Relaxed structures: C2/m AlNbO4(001) on Fm-3m LiI(111)

4 cells of AlNbO4(001) on 6 of LiI(111), with [1-30] along [10-1]; the film is strained by +2.2% and −0.4% in the plane and −0.3% along its normal. The learned potential PET-MAD placed the film on the substrate, for up to three pairs of terminations. DFT then relaxed up to 6 Å on each side of the interface, with the rest of the substrate held and the rest of the film rigid, and the same atoms of each slab alone.

The interface (24 Al, 36 I, 36 Li, 24 Nb and 96 O atoms), relaxed in r2SCAN+rVV10:
216
Lattice="-8.443 0 0 -2.1108 -10.9678 0 0 0 51.2" pbc="T T F"
Li -4.279 -7.344 6.758
Li -6.39 -3.688 6.758
Li -0.057 -0.032 6.758
I -6.414 -8.574 7.537
I -2.028 -8.485 7.467
I -8.525 -4.918 7.537
I -4.139 -4.829 7.467
I -2.192 -1.262 7.537
I -6.25 -1.173 7.467
Li -4.329 -9.805 9.123
Li -6.44 -6.149 9.123
Li -8.551 -2.493 9.123
Li -8.369 -9.701 9.318
Li -2.037 -6.045 9.318
Li -4.148 -2.389 9.318
I -4.222 -7.314 10.911
I -6.333 -3.657 10.911
I -0.001 -0.002 10.911
I -8.446 -7.314 10.976
I -2.114 -3.658 10.976
I -4.224 -0.002 10.976
Li -6.332 -8.53 12.639
Li -2.111 -8.53 12.639
Li -8.443 -4.875 12.639
Li -4.221 -4.875 12.639
Li -6.332 -1.219 12.639
Li -2.111 -1.219 12.639
I -8.443 -9.749 14.363
I -4.221 -9.749 14.363
I -6.332 -6.093 14.363
I -2.111 -6.093 14.363
I -8.443 -2.437 14.363
I -4.221 -2.437 14.363
Li -8.443 -7.312 16.086
Li -4.221 -7.312 16.086
Li -6.332 -3.656 16.086
Li -2.111 -3.656 16.086
Li -4.221 0 16.086
Li 0 0 16.086
I -6.332 -8.53 17.809
I -2.111 -8.53 17.809
I -8.443 -4.875 17.809
I -4.221 -4.875 17.809
I -6.332 -1.219 17.809
I -2.111 -1.219 17.809
Li -8.443 -9.749 19.533
Li -4.221 -9.749 19.533
Li -6.332 -6.093 19.533
Li -2.111 -6.093 19.533
Li -8.443 -2.437 19.533
Li -4.221 -2.437 19.533
I -6.326 -10.963 21.16
I -4.236 -7.295 21.244
I -8.422 -0.043 21.216
I -8.42 -7.326 21.259
I -6.36 -3.644 21.282
I -2.073 -3.642 21.272
Li -8.384 -4.989 22.913
Li -2.249 -1.178 22.918
Li -6.255 -1.057 22.889
Li -2.003 -8.651 22.962
Li -4.279 -4.851 22.964
Li -6.3 -8.58 23.104
I -4.096 -9.84 24.492
I -8.386 -9.813 24.627
I -2.169 -6.139 24.579
I -4.282 -2.399 24.58
I -6.279 -6.011 24.828
I -8.426 -2.474 24.957
Li -2.284 -3.696 25.524
Li -8.454 -5.163 26.309
Li -5.871 -10.235 26.505
O -2.224 -3.872 27.471
O -9.411 -6.388 27.612
O -4.309 -0.904 27.591
O -7.375 -9.398 27.722
O -4.327 -9.379 27.692
O -7.479 -3.989 27.69
O -4.147 -6.271 27.83
O -7.435 -0.773 27.821
Al -8.306 -2.364 27.878
O -1.445 -1.353 27.856
O -9.975 -9.074 28.033
O -6.611 -6.917 27.966
Al -2.506 -5.56 27.976
O -4.726 -3.573 28.033
Al -5.813 -0.081 28.043
Al -5.019 -7.794 28.102
Nb -2.817 -10.411 28.242
Nb -5.948 -4.951 28.23
Nb -3.227 -2.315 28.217
Nb -8.419 -7.868 28.28
O -8.419 -2.648 29.709
O -5.141 -8.15 29.828
O -2.499 -5.487 29.771
O -5.746 -0.095 29.816
O -2.859 -10.468 30.032
O -5.987 -5.008 30.027
O -3.22 -2.237 30.017
O -8.498 -7.74 30.069
Nb -8.499 -2.637 31.503
Nb -7.969 -10.88 31.586
Nb -5.329 -8.121 31.6
Nb -2.68 -5.385 31.553
O -7.003 -9.159 31.739
O -4.378 -6.38 31.741
O -1.731 -3.66 31.731
O -7.567 -0.907 31.734
Al -2.643 -10.557 31.871
Al -8.43 -7.815 31.885
Al -5.802 -5.061 31.86
Al -3.15 -2.327 31.862
O -9.499 -9.425 32.1
O -6.86 -6.684 32.119
O -1.353 -6.577 32.138
O -4.217 -3.934 32.087
O -7.158 -3.812 32.104
O -1.589 -1.2 32.101
O -4.516 -1.097 32.144
O -3.983 -9.306 32.157
O -8.05 -10.736 33.824
O -2.555 -10.631 33.843
O -5.411 -7.995 33.824
O -8.36 -7.889 33.843
O -2.773 -5.252 33.824
O -5.721 -5.147 33.843
O -8.577 -2.51 33.824
O -3.083 -2.405 33.843
Al -9.422 -9.502 34.055
Al -6.784 -6.76 34.055
Al -4.145 -4.018 34.055
Al -1.507 -1.276 34.055
O -5.04 -10.919 34.227
O -2.402 -8.177 34.227
O -8.206 -5.435 34.227
O -5.568 -2.693 34.227
Nb -4.099 -9.194 34.422
Nb -1.46 -6.452 34.422
Nb -7.265 -3.711 34.422
Nb -4.627 -0.969 34.422
O -9.311 -9.612 35.881
O -6.673 -6.87 35.881
O -4.034 -4.128 35.881
O -1.396 -1.386 35.881
O -4.202 -9.1 36.212
O -1.563 -6.358 36.212
O -7.368 -3.616 36.212
O -4.729 -0.874 36.212
Nb -9.417 -9.517 37.669
Nb -6.779 -6.775 37.669
Nb -4.14 -4.033 37.669
Nb -1.502 -1.291 37.669
O -2.666 -10.534 37.865
O -8.47 -7.792 37.865
O -5.832 -5.05 37.865
O -3.193 -2.308 37.865
Al -4.093 -9.211 38.037
Al -1.455 -6.469 38.037
Al -7.26 -3.727 38.037
Al -4.621 -0.985 38.037
O -5.151 -10.819 38.247
O -2.513 -8.077 38.247
O -8.317 -5.335 38.247
O -5.679 -2.593 38.247
O -8.106 -10.718 38.27
O -5.468 -7.976 38.27
O -2.829 -5.234 38.27
O -8.634 -2.492 38.27
O -9.525 -9.395 39.97
O -4.013 -9.288 39.987
O -6.886 -6.653 39.97
O -1.375 -6.546 39.987
O -4.248 -3.911 39.97
O -7.18 -3.804 39.987
O -1.61 -1.169 39.97
O -4.541 -1.062 39.987
Al -5.083 -10.899 40.212
Al -2.445 -8.157 40.212
Al -8.249 -5.415 40.212
Al -5.611 -2.673 40.212
O -6.494 -9.564 40.351
O -3.855 -6.822 40.351
O -1.217 -4.08 40.351
O -7.022 -1.338 40.351
Nb -8.188 -10.577 40.535
Nb -5.549 -7.835 40.535
Nb -2.911 -5.093 40.535
Nb -8.715 -2.351 40.535
O -2.341 -8.267 42.06
O -8.146 -5.525 42.06
O -5.507 -2.783 42.06
O -2.869 -0.041 42.06
O -8.28 -10.481 42.319
O -5.641 -7.739 42.319
O -3.003 -4.997 42.319
O -8.808 -2.255 42.319
Nb -5.068 -10.923 43.847
Nb -2.429 -8.181 43.847
Nb -8.234 -5.439 43.847
Nb -5.596 -2.697 43.847
Al -8.214 -10.566 44.106
Al -5.576 -7.824 44.106
Al -2.938 -5.082 44.106
Al -8.742 -2.34 44.106
O -4.131 -9.187 44.217
O -1.493 -6.445 44.217
O -7.298 -3.703 44.217
O -4.659 -0.961 44.217
O -6.57 -9.491 44.357
O -3.931 -6.749 44.357
O -1.293 -4.007 44.357
O -7.097 -1.265 44.357
O -9.562 -9.349 44.471
O -6.924 -6.607 44.471
O -4.286 -3.865 44.471
O -1.647 -1.123 44.471

The strained slab of C2/m AlNbO4(001) alone (24 Al, 24 Nb and 96 O atoms), relaxed in r2SCAN+rVV10:
144
Lattice="-8.443 0 0 -2.1108 -10.9678 0 0 0 30.24" pbc="T T F"
O -9.572 -6.56 6.637
O -4.295 -1.077 6.637
O -7.483 -9.384 6.693
O -4.196 -9.327 6.73
O -2.206 -3.9 6.693
O -7.362 -3.843 6.73
O -6.597 -6.883 6.929
O -4.167 -6.265 6.879
O -1.32 -1.399 6.929
O -7.333 -0.781 6.879
Al -2.516 -5.578 7.112
Al -5.682 -0.094 7.112
O -9.95 -9.118 7.243
Al -5.023 -7.813 7.163
O -4.673 -3.634 7.242
Al -8.189 -2.329 7.163
Nb -2.794 -10.409 7.384
Nb -8.408 -7.841 7.356
Nb -5.96 -4.925 7.384
Nb -3.131 -2.357 7.356
O -5.189 -8.154 8.902
O -2.502 -5.552 8.907
O -8.355 -2.67 8.902
O -5.668 -0.069 8.907
O -2.895 -10.512 9.174
O -8.429 -7.696 9.161
O -6.061 -5.028 9.174
O -3.152 -2.212 9.161
Nb -7.95 -10.881 10.683
Nb -5.324 -8.124 10.694
Nb -2.673 -5.397 10.683
Nb -8.49 -2.64 10.694
O -6.992 -9.159 10.864
O -4.38 -6.388 10.854
O -1.715 -3.675 10.864
O -7.546 -0.904 10.854
Al -2.633 -10.555 10.996
Al -8.418 -7.813 10.987
Al -5.799 -5.071 10.996
Al -3.141 -2.329 10.987
O -9.486 -9.425 11.209
O -4.21 -3.941 11.209
O -3.978 -9.299 11.269
O -6.849 -6.69 11.251
O -1.343 -6.584 11.268
O -7.144 -3.815 11.269
O -1.572 -1.206 11.251
O -4.509 -1.1 11.268
O -8.041 -10.739 12.951
O -2.546 -10.634 12.97
O -5.402 -7.997 12.951
O -8.351 -7.892 12.97
O -2.764 -5.255 12.951
O -5.712 -5.15 12.97
O -8.569 -2.513 12.951
O -3.074 -2.408 12.97
Al -9.414 -9.505 13.182
Al -6.775 -6.763 13.182
Al -4.137 -4.021 13.182
Al -1.498 -1.279 13.182
O -5.031 -10.922 13.354
O -2.393 -8.18 13.354
O -8.197 -5.438 13.354
O -5.559 -2.696 13.354
Nb -4.09 -9.197 13.55
Nb -1.452 -6.455 13.55
Nb -7.256 -3.713 13.55
Nb -4.618 -0.971 13.55
O -9.302 -9.614 15.008
O -6.664 -6.872 15.008
O -4.026 -4.13 15.008
O -1.387 -1.388 15.008
O -4.193 -9.102 15.339
O -1.555 -6.361 15.339
O -7.359 -3.618 15.339
O -4.721 -0.876 15.339
Nb -9.408 -9.519 16.796
Nb -6.77 -6.777 16.796
Nb -4.131 -4.035 16.796
Nb -1.493 -1.293 16.796
O -2.657 -10.536 16.992
O -8.462 -7.794 16.992
O -5.823 -5.052 16.992
O -3.185 -2.311 16.992
Al -4.085 -9.213 17.165
Al -1.446 -6.471 17.165
Al -7.251 -3.729 17.165
Al -4.612 -0.987 17.165
O -5.143 -10.821 17.374
O -8.097 -10.721 17.398
O -2.504 -8.079 17.374
O -5.459 -7.979 17.398
O -8.309 -5.337 17.374
O -2.821 -5.237 17.398
O -5.67 -2.596 17.374
O -8.625 -2.495 17.398
O -9.516 -9.397 19.097
O -4.005 -9.29 19.114
O -6.878 -6.655 19.097
O -1.366 -6.548 19.114
O -4.239 -3.913 19.097
O -7.171 -3.806 19.114
O -1.601 -1.171 19.097
O -4.532 -1.065 19.114
Al -5.074 -10.901 19.339
Al -2.436 -8.159 19.339
Al -8.241 -5.418 19.339
Al -5.602 -2.675 19.339
O -6.485 -9.567 19.479
O -3.847 -6.825 19.479
O -1.208 -4.083 19.479
O -7.013 -1.341 19.479
Nb -8.179 -10.579 19.663
Nb -5.541 -7.837 19.663
Nb -2.902 -5.095 19.663
Nb -8.707 -2.354 19.663
O -2.332 -8.269 21.187
O -8.137 -5.527 21.187
O -5.499 -2.785 21.187
O -2.86 -0.043 21.187
O -8.271 -10.483 21.446
O -5.633 -7.741 21.446
O -2.994 -5 21.446
O -8.799 -2.258 21.446
Nb -5.059 -10.926 22.974
Nb -2.421 -8.184 22.974
Nb -8.225 -5.442 22.974
Nb -5.587 -2.7 22.974
Al -8.206 -10.569 23.234
Al -5.567 -7.826 23.234
Al -2.929 -5.085 23.234
Al -8.733 -2.343 23.234
O -4.123 -9.189 23.345
O -1.484 -6.447 23.345
O -7.289 -3.705 23.345
O -4.65 -0.963 23.345
O -6.561 -9.493 23.484
O -3.923 -6.751 23.484
O -1.284 -4.009 23.484
O -7.089 -1.267 23.484
O -9.554 -9.352 23.599
O -6.915 -6.61 23.599
O -4.277 -3.868 23.599
O -1.638 -1.126 23.599

The interface (24 Al, 36 I, 36 Li, 24 Nb and 96 O atoms), relaxed in r2SCAN+rVV10:
216
Lattice="-8.443 0 0 -2.1108 -10.9678 0 0 0 53.76" pbc="T T F"
I -6.826 -8.802 6.667
I -8.937 -5.146 6.667
I -2.604 -1.49 6.667
Li -4.879 -10.111 8.001
Li -6.99 -6.455 8.001
Li -0.657 -2.799 8.001
Li -8.296 -9.657 8.754
Li -1.964 -6.001 8.754
Li -4.075 -2.345 8.754
I -10.539 -10.964 9.917
I -4.207 -7.308 9.917
I -6.317 -3.652 9.917
I -6.329 -10.961 10.281
I -8.439 -7.305 10.281
I -2.107 -3.649 10.281
Li -2.202 -8.579 11.713
Li -4.313 -4.923 11.713
Li -6.424 -1.267 11.713
Li -6.242 -8.47 11.845
Li -8.352 -4.814 11.845
Li -2.02 -1.158 11.845
I -8.443 -9.749 13.52
I -4.221 -9.749 13.52
I -6.332 -6.093 13.52
I -2.111 -6.093 13.52
I -8.443 -2.437 13.52
I -4.221 -2.437 13.52
Li -8.443 -7.312 15.244
Li -4.221 -7.312 15.244
Li -6.332 -3.656 15.244
Li -2.111 -3.656 15.244
Li -4.221 0 15.244
Li 0 0 15.244
I -6.332 -8.53 16.967
I -2.111 -8.53 16.967
I -8.443 -4.875 16.967
I -4.221 -4.875 16.967
I -6.332 -1.219 16.967
I -2.111 -1.219 16.967
Li -8.443 -9.749 18.691
Li -4.221 -9.749 18.691
Li -6.332 -6.093 18.691
Li -2.111 -6.093 18.691
Li -8.443 -2.437 18.691
Li -4.221 -2.437 18.691
I -8.443 -7.312 20.414
I -4.221 -7.312 20.414
I -6.332 -3.656 20.414
I -2.111 -3.656 20.414
I -4.221 0 20.414
I 0 0 20.414
Li -6.357 -1.223 22.046
Li -2.165 -8.553 22.064
Li -4.275 -4.903 22.075
Li -6.25 -8.464 22.226
Li -8.33 -4.839 22.241
Li -2.05 -1.153 22.199
I -8.458 -9.748 23.652
I -2.11 -6.074 23.66
I -4.243 -2.431 23.673
I -4.244 -9.766 23.94
I -6.368 -6.146 24.066
I -8.442 -2.439 24.142
Li -2.274 -3.73 25.202
Li -4.319 -0.03 25.16
Li -8.68 -7.442 25.265
Li -3.781 -6.944 25.823
Li -9.997 -10.699 25.858
Li -5.818 -3.189 25.972
I -1.903 -8.367 27.158
I -3.838 -4.585 27.194
I -5.793 -0.797 27.244
O -3.724 -10.076 30.234
O -6.889 -4.586 30.226
O -9.515 -7.314 30.292
O -4.248 -1.853 30.262
O -6.707 -9.929 30.362
O -4.077 -7.183 30.352
O -1.439 -4.449 30.359
O -7.252 -1.71 30.375
O -9.156 -10.233 30.506
O -6.513 -7.494 30.49
O -1.238 -2.01 30.491
Al -5.074 -8.857 30.61
Al -2.438 -6.105 30.622
O -3.88 -4.752 30.588
Al -8.244 -3.372 30.616
Al -5.602 -0.625 30.586
Nb -8.212 -8.503 30.879
Nb -5.584 -5.758 30.875
Nb -2.937 -3.015 30.882
Nb -0.301 -0.275 30.872
O -5.006 -8.932 32.401
O -2.371 -6.199 32.412
O -8.182 -3.464 32.404
O -5.542 -0.702 32.392
O -8.291 -8.424 32.666
O -5.696 -5.688 32.662
O -3.007 -2.913 32.669
O -0.397 -0.19 32.659
Nb -5.102 -8.844 34.185
Nb -2.464 -6.103 34.191
Nb -8.27 -3.361 34.187
Nb -5.629 -0.619 34.174
O -6.79 -9.862 34.369
O -4.159 -7.115 34.369
O -1.518 -4.375 34.373
O -7.323 -1.633 34.361
Al -8.204 -8.528 34.506
Al -5.57 -5.785 34.503
Al -2.928 -3.04 34.505
Al -0.289 -0.3 34.502
O -9.271 -10.139 34.726
O -6.635 -7.397 34.731
O -3.998 -4.652 34.726
O -1.355 -1.91 34.731
O -3.761 -10.028 34.759
O -9.566 -7.289 34.762
O -6.929 -4.544 34.762
O -4.293 -1.804 34.756
O -5.186 -8.711 36.452
O -8.134 -8.605 36.47
O -2.547 -5.969 36.452
O -5.496 -5.863 36.47
O -8.352 -3.227 36.452
O -2.857 -3.122 36.47
O -5.714 -0.485 36.452
O -0.219 -0.38 36.47
Al -9.197 -10.219 36.682
Al -6.559 -7.477 36.682
Al -3.92 -4.735 36.682
Al -1.282 -1.993 36.682
O -2.176 -8.893 36.855
O -7.981 -6.152 36.855
O -5.343 -3.409 36.855
O -2.704 -0.668 36.855
Nb -3.874 -9.911 37.05
Nb -9.678 -7.169 37.05
Nb -7.04 -4.427 37.05
Nb -4.401 -1.685 37.05
O -9.086 -10.328 38.508
O -6.447 -7.586 38.508
O -3.809 -4.844 38.508
O -1.171 -2.102 38.508
O -3.977 -9.816 38.839
O -9.781 -7.074 38.839
O -7.143 -4.332 38.839
O -4.504 -1.59 38.839
Nb -9.192 -10.233 40.297
Nb -6.553 -7.491 40.297
Nb -3.915 -4.749 40.297
Nb -1.277 -2.007 40.297
O -8.245 -8.508 40.492
O -5.607 -5.766 40.492
O -2.968 -3.024 40.492
O -0.33 -0.282 40.492
Al -3.868 -9.927 40.665
Al -9.673 -7.185 40.665
Al -7.034 -4.443 40.665
Al -4.396 -1.701 40.665
O -2.288 -8.793 40.875
O -5.242 -8.693 40.898
O -8.092 -6.051 40.875
O -2.604 -5.951 40.898
O -5.454 -3.309 40.875
O -8.409 -3.209 40.898
O -2.815 -0.567 40.875
O -5.77 -0.467 40.898
O -9.3 -10.111 42.598
O -3.788 -10.004 42.615
O -6.661 -7.369 42.598
O -9.593 -7.262 42.615
O -4.023 -4.627 42.598
O -6.954 -4.52 42.615
O -1.384 -1.885 42.598
O -4.316 -1.778 42.615
Al -2.22 -8.873 42.84
Al -8.024 -6.131 42.84
Al -5.386 -3.389 42.84
Al -2.747 -0.647 42.84
O -6.269 -10.28 42.979
O -3.63 -7.538 42.979
O -0.992 -4.796 42.979
O -6.796 -2.055 42.979
Nb -5.324 -8.551 43.163
Nb -2.686 -5.809 43.163
Nb -8.49 -3.067 43.163
Nb -5.852 -0.325 43.163
O -2.116 -8.983 44.687
O -7.921 -6.241 44.687
O -5.282 -3.499 44.687
O -2.644 -0.757 44.687
O -5.416 -8.455 44.947
O -2.778 -5.713 44.947
O -8.582 -2.971 44.947
O -5.944 -0.229 44.947
Nb -2.204 -8.898 46.475
Nb -8.009 -6.156 46.475
Nb -5.371 -3.414 46.475
Nb -2.732 -0.672 46.475
Al -5.351 -8.54 46.734
Al -2.712 -5.798 46.734
Al -8.517 -3.056 46.734
Al -5.879 -0.315 46.734
O -3.906 -9.903 46.845
O -9.711 -7.161 46.845
O -7.072 -4.419 46.845
O -4.434 -1.677 46.845
O -6.345 -10.207 46.984
O -3.706 -7.465 46.984
O -1.068 -4.723 46.984
O -6.872 -1.981 46.984
O -9.337 -10.065 47.099
O -6.699 -7.323 47.099
O -4.06 -4.582 47.099
O -1.422 -1.84 47.099
